Relaxed structures from a DFT study of AlCl3 adsorbed on bare α-quartz SiO2(0001), closed by siloxane bridges

They can include metastable forms and reference structures, such as a clean host or a free molecule. Learned potentials proposed many of the starting structures, and made any amorphous part.

A slab (AlCl3H14O77Si35), relaxed in r2SCAN+rVV10 with the first 56 atoms held:
130
Lattice="12.8783 0 0 -6.4392 11.153 0 0 0 29" pbc="T T F"
O 4.898 0.035 5
H 0.004 0.703 5.009
O 0.299 1.628 5
H 8.283 2.296 5.009
O 8.578 3.221 5
H 3.683 3.89 5.009
O 3.978 4.815 5
H -0.916 5.483 5.009
O -0.621 6.408 5
H 7.363 7.076 5.009
O 7.658 8.001 5
H 2.764 8.669 5.009
O 3.058 9.595 5
H -1.836 10.263 5.009
H 6.634 0.006 5.192
H 2.035 1.599 5.192
H 10.314 3.192 5.192
H 5.714 4.786 5.192
H 1.115 6.379 5.192
H -3.485 7.972 5.192
H 4.794 9.565 5.192
O 7.541 0.274 5.441
O 2.942 1.867 5.441
O -1.658 3.46 5.441
O 6.621 5.053 5.441
O 2.022 6.647 5.441
O -2.578 8.24 5.441
O 5.701 9.833 5.441
Si 4.106 0.968 6.098
Si -0.493 2.562 6.098
Si 7.786 4.155 6.098
Si 3.187 5.748 6.098
Si -1.413 7.341 6.098
Si 6.866 8.935 6.098
Si 2.267 10.528 6.098
O 9.677 0.513 6.697
O 5.077 2.107 6.697
O 0.478 3.7 6.697
O 8.757 5.293 6.697
O 4.157 6.887 6.697
O -0.442 8.48 6.697
O -5.042 10.073 6.697
O -0.869 1.538 7.291
O 7.41 3.131 7.291
O 2.81 4.724 7.291
O -1.789 6.317 7.291
O 6.49 7.911 7.291
O 1.891 9.504 7.291
O -2.709 11.097 7.291
Si 10.744 0.739 7.89
Si 6.144 2.333 7.89
Si 1.545 3.926 7.89
Si -3.054 5.519 7.89
Si 5.224 7.113 7.89
Si 0.625 8.706 7.89
Si -3.974 10.299 7.89
O 1.04 7.254 8.442
O 6.543 0.881 8.459
O 1.962 2.484 8.479
O 10.22 4.065 8.456
O 5.635 5.663 8.456
O -3.583 8.85 8.464
O 4.71 10.442 8.458
O 10.127 1.566 9.122
O 5.553 3.169 9.132
O 0.948 4.763 9.128
O -3.643 6.356 9.133
O 4.612 7.942 9.123
O 0.036 9.539 9.135
O -4.557 11.149 9.14
Si 1.874 1.491 9.736
Si 10.122 3.063 9.71
Si 5.553 4.67 9.717
Si 0.948 6.267 9.707
Si -3.656 7.853 9.724
Si 4.612 9.44 9.712
Si 0.029 11.039 9.72
O -0.371 6.399 10.64
O 7.71 0.239 10.69
O 0.586 1.641 10.715
O 8.818 3.18 10.665
O -1.499 3.373 10.673
O 4.238 4.776 10.662
O 6.794 5.02 10.69
O 2.191 6.61 10.681
O 7.915 7.949 10.679
O -2.412 8.215 10.688
O 3.307 9.555 10.667
O 5.868 9.766 10.673
O -1.285 11.144 10.67
O 3.08 1.849 10.754
Si 7.844 0.316 12.307
Si 0.499 1.399 12.316
Si 8.791 3.025 12.292
Si -1.361 3.497 12.282
Si 4.198 4.629 12.286
Si 6.922 5.093 12.308
Si -0.406 6.213 12.264
Si 2.313 6.687 12.299
Si 7.882 7.791 12.305
Si -2.278 8.269 12.305
Si 3.276 9.395 12.294
Si 6.001 9.842 12.287
Si -1.308 10.964 12.294
Si 3.28 1.886 12.354
O -0.309 4.649 12.611
O -5.817 10.995 12.63
O 8.878 1.473 12.7
O 4.275 3.075 12.699
O 7.963 6.239 12.711
O 3.35 7.841 12.698
O -1.229 9.413 12.7
O 3.771 0.451 12.85
O 2.841 5.265 12.838
O -1.76 6.842 12.835
O 6.387 0.589 12.933
O -0.816 2.096 12.875
O 7.443 3.673 12.856
O 10.07 3.785 12.916
O 5.466 5.383 12.929
O 0.857 6.97 12.917
O 6.527 8.437 12.857
O -3.728 8.556 12.94
O 1.934 10.055 12.859
O 4.557 10.153 12.918
O 1.8 2.113 13.098
Al 1.697 2.34 15.147
Cl 0.897 4.244 15.472
Cl 0.441 0.739 15.656
Cl 3.721 2.116 15.653

A slab (AlCl3H14O77Si35), relaxed in r2SCAN+rVV10 with the first 56 atoms held:
130
Lattice="12.8783 0 0 -6.4392 11.153 0 0 0 29" pbc="T T F"
O 4.898 0.035 5
H 0.004 0.703 5.009
O 0.299 1.628 5
H 8.283 2.296 5.009
O 8.578 3.221 5
H 3.683 3.89 5.009
O 3.978 4.815 5
H -0.916 5.483 5.009
O -0.621 6.408 5
H 7.363 7.076 5.009
O 7.658 8.001 5
H 2.764 8.669 5.009
O 3.058 9.595 5
H -1.836 10.263 5.009
H 6.634 0.006 5.192
H 2.035 1.599 5.192
H 10.314 3.192 5.192
H 5.714 4.786 5.192
H 1.115 6.379 5.192
H -3.485 7.972 5.192
H 4.794 9.565 5.192
O 7.541 0.274 5.441
O 2.942 1.867 5.441
O -1.658 3.46 5.441
O 6.621 5.053 5.441
O 2.022 6.647 5.441
O -2.578 8.24 5.441
O 5.701 9.833 5.441
Si 4.106 0.968 6.098
Si -0.493 2.562 6.098
Si 7.786 4.155 6.098
Si 3.187 5.748 6.098
Si -1.413 7.341 6.098
Si 6.866 8.935 6.098
Si 2.267 10.528 6.098
O 9.677 0.513 6.697
O 5.077 2.107 6.697
O 0.478 3.7 6.697
O 8.757 5.293 6.697
O 4.157 6.887 6.697
O -0.442 8.48 6.697
O -5.042 10.073 6.697
O -0.869 1.538 7.291
O 7.41 3.131 7.291
O 2.81 4.724 7.291
O -1.789 6.317 7.291
O 6.49 7.911 7.291
O 1.891 9.504 7.291
O -2.709 11.097 7.291
Si 10.744 0.739 7.89
Si 6.144 2.333 7.89
Si 1.545 3.926 7.89
Si -3.054 5.519 7.89
Si 5.224 7.113 7.89
Si 0.625 8.706 7.89
Si -3.974 10.299 7.89
O 10.213 4.061 8.45
O 4.738 10.444 8.441
O 6.542 0.885 8.464
O 1.955 2.481 8.464
O 5.609 5.665 8.476
O 1.075 7.273 8.48
O -3.568 8.848 8.456
O 10.131 1.562 9.126
O 5.541 3.177 9.132
O 0.915 4.761 9.112
O -3.634 6.357 9.137
O 4.633 7.956 9.13
O 0.033 9.544 9.13
O -4.572 11.134 9.127
Si 1.87 1.478 9.718
Si 10.13 3.063 9.708
Si 5.538 4.67 9.737
Si 0.945 6.25 9.713
Si -3.647 7.859 9.722
Si 4.644 9.46 9.706
Si 0.028 11.042 9.725
O -0.362 6.439 10.648
O 3.322 9.604 10.635
O 7.711 0.25 10.691
O 0.566 1.591 10.674
O 3.126 1.815 10.677
O 8.829 3.175 10.669
O -1.49 3.395 10.66
O 4.236 4.796 10.72
O 6.793 5.014 10.695
O 2.2 6.461 10.721
O 7.919 7.967 10.669
O -2.408 8.22 10.694
O 5.884 9.8 10.685
O -1.278 11.141 10.681
Si 7.848 0.316 12.307
Si 0.53 1.438 12.301
Si 3.255 1.893 12.291
Si 8.812 3.021 12.297
Si -1.345 3.499 12.272
Si 4.254 4.611 12.338
Si 6.959 5.101 12.308
Si -0.402 6.227 12.267
Si 2.334 6.701 12.31
Si 7.886 7.816 12.296
Si -2.273 8.288 12.31
Si 3.291 9.42 12.256
Si 6.012 9.881 12.303
Si -1.31 10.985 12.308
O -0.296 4.663 12.591
O 3.398 7.848 12.582
O 8.886 1.469 12.707
O 4.293 3.053 12.671
O 7.987 6.261 12.694
O -1.23 9.433 12.714
O -5.834 11.038 12.706
O 1.937 10.041 12.835
O 3.778 0.486 12.86
O 6.398 0.594 12.944
O -0.815 2.099 12.853
O 1.809 2.203 12.921
O 7.471 3.684 12.863
O 10.088 3.791 12.912
O 5.509 5.394 12.948
O -1.742 6.867 12.85
O 0.883 6.959 12.93
O 6.536 8.464 12.854
O -3.724 8.576 12.938
O 4.554 10.165 12.919
O 2.923 5.316 13.039
Al 2.677 5.185 15.135
Cl 0.786 4.361 15.463
Cl 2.875 7.214 15.624
Cl 4.286 3.949 15.651

A slab (AlCl3H14O77Si35), relaxed in r2SCAN+rVV10 with the first 56 atoms held:
130
Lattice="12.8783 0 0 -6.4392 11.153 0 0 0 29" pbc="T T F"
O 4.898 0.035 5
H 0.004 0.703 5.009
O 0.299 1.628 5
H 8.283 2.296 5.009
O 8.578 3.221 5
H 3.683 3.89 5.009
O 3.978 4.815 5
H -0.916 5.483 5.009
O -0.621 6.408 5
H 7.363 7.076 5.009
O 7.658 8.001 5
H 2.764 8.669 5.009
O 3.058 9.595 5
H -1.836 10.263 5.009
H 6.634 0.006 5.192
H 2.035 1.599 5.192
H 10.314 3.192 5.192
H 5.714 4.786 5.192
H 1.115 6.379 5.192
H -3.485 7.972 5.192
H 4.794 9.565 5.192
O 7.541 0.274 5.441
O 2.942 1.867 5.441
O -1.658 3.46 5.441
O 6.621 5.053 5.441
O 2.022 6.647 5.441
O -2.578 8.24 5.441
O 5.701 9.833 5.441
Si 4.106 0.968 6.098
Si -0.493 2.562 6.098
Si 7.786 4.155 6.098
Si 3.187 5.748 6.098
Si -1.413 7.341 6.098
Si 6.866 8.935 6.098
Si 2.267 10.528 6.098
O 9.677 0.513 6.697
O 5.077 2.107 6.697
O 0.478 3.7 6.697
O 8.757 5.293 6.697
O 4.157 6.887 6.697
O -0.442 8.48 6.697
O -5.042 10.073 6.697
O -0.869 1.538 7.291
O 7.41 3.131 7.291
O 2.81 4.724 7.291
O -1.789 6.317 7.291
O 6.49 7.911 7.291
O 1.891 9.504 7.291
O -2.709 11.097 7.291
Si 10.744 0.739 7.89
Si 6.144 2.333 7.89
Si 1.545 3.926 7.89
Si -3.054 5.519 7.89
Si 5.224 7.113 7.89
Si 0.625 8.706 7.89
Si -3.974 10.299 7.89
O -3.54 8.851 8.439
O 6.555 0.888 8.464
O 1.934 2.468 8.45
O 10.21 4.071 8.476
O 5.673 5.68 8.481
O 1.032 7.255 8.456
O 4.704 10.444 8.463
O 10.14 1.582 9.132
O 5.512 3.168 9.111
O 0.963 4.764 9.136
O -3.646 6.362 9.129
O 4.631 7.951 9.13
O 0.027 9.541 9.127
O -4.586 11.122 9.126
Si 1.852 1.47 9.708
Si 10.138 3.076 9.736
Si 5.542 4.656 9.713
Si 0.952 6.266 9.721
Si -3.635 7.867 9.704
Si 4.627 9.449 9.724
Si 0.03 11.038 9.717
O 4.236 4.844 10.648
O 7.921 8.013 10.631
O 7.725 0.222 10.677
O 0.55 1.581 10.669
O 3.11 1.803 10.661
O 8.836 3.203 10.718
O -1.485 3.418 10.692
O 6.798 4.864 10.72
O -0.36 6.375 10.668
O 2.192 6.625 10.692
O -2.395 8.206 10.683
O 3.32 9.549 10.679
O 5.871 9.81 10.689
O -1.275 11.151 10.672
Si 7.854 0.3 12.291
Si 0.533 1.427 12.296
Si 3.255 1.906 12.273
Si 8.854 3.019 12.336
Si -1.319 3.507 12.305
Si 4.197 4.634 12.268
Si 6.934 5.107 12.307
Si -0.393 6.223 12.294
Si 2.326 6.695 12.309
Si 7.89 7.828 12.253
Si -2.267 8.287 12.301
Si 3.289 9.393 12.305
Si 6.008 9.876 12.305
Si -1.31 10.998 12.299
O 4.302 3.07 12.595
O 7.999 6.255 12.576
O 8.892 1.461 12.67
O -0.29 4.667 12.69
O 3.37 7.84 12.71
O -1.234 9.444 12.703
O -5.832 11.028 12.706
O 6.536 8.447 12.832
O 3.784 0.504 12.853
O 6.408 0.609 12.919
O -0.808 2.091 12.862
O 1.809 2.197 12.913
O 10.11 3.804 12.943
O 2.858 5.275 12.851
O 5.483 5.366 12.928
O -1.744 6.87 12.853
O 0.875 6.983 12.936
O -3.725 8.572 12.916
O 1.938 10.046 12.859
O 4.558 10.154 12.942
O 7.524 3.724 13.038
Al 7.291 3.599 15.137
Cl 5.408 2.761 15.471
Cl 8.914 2.379 15.649
Cl 7.486 5.63 15.619
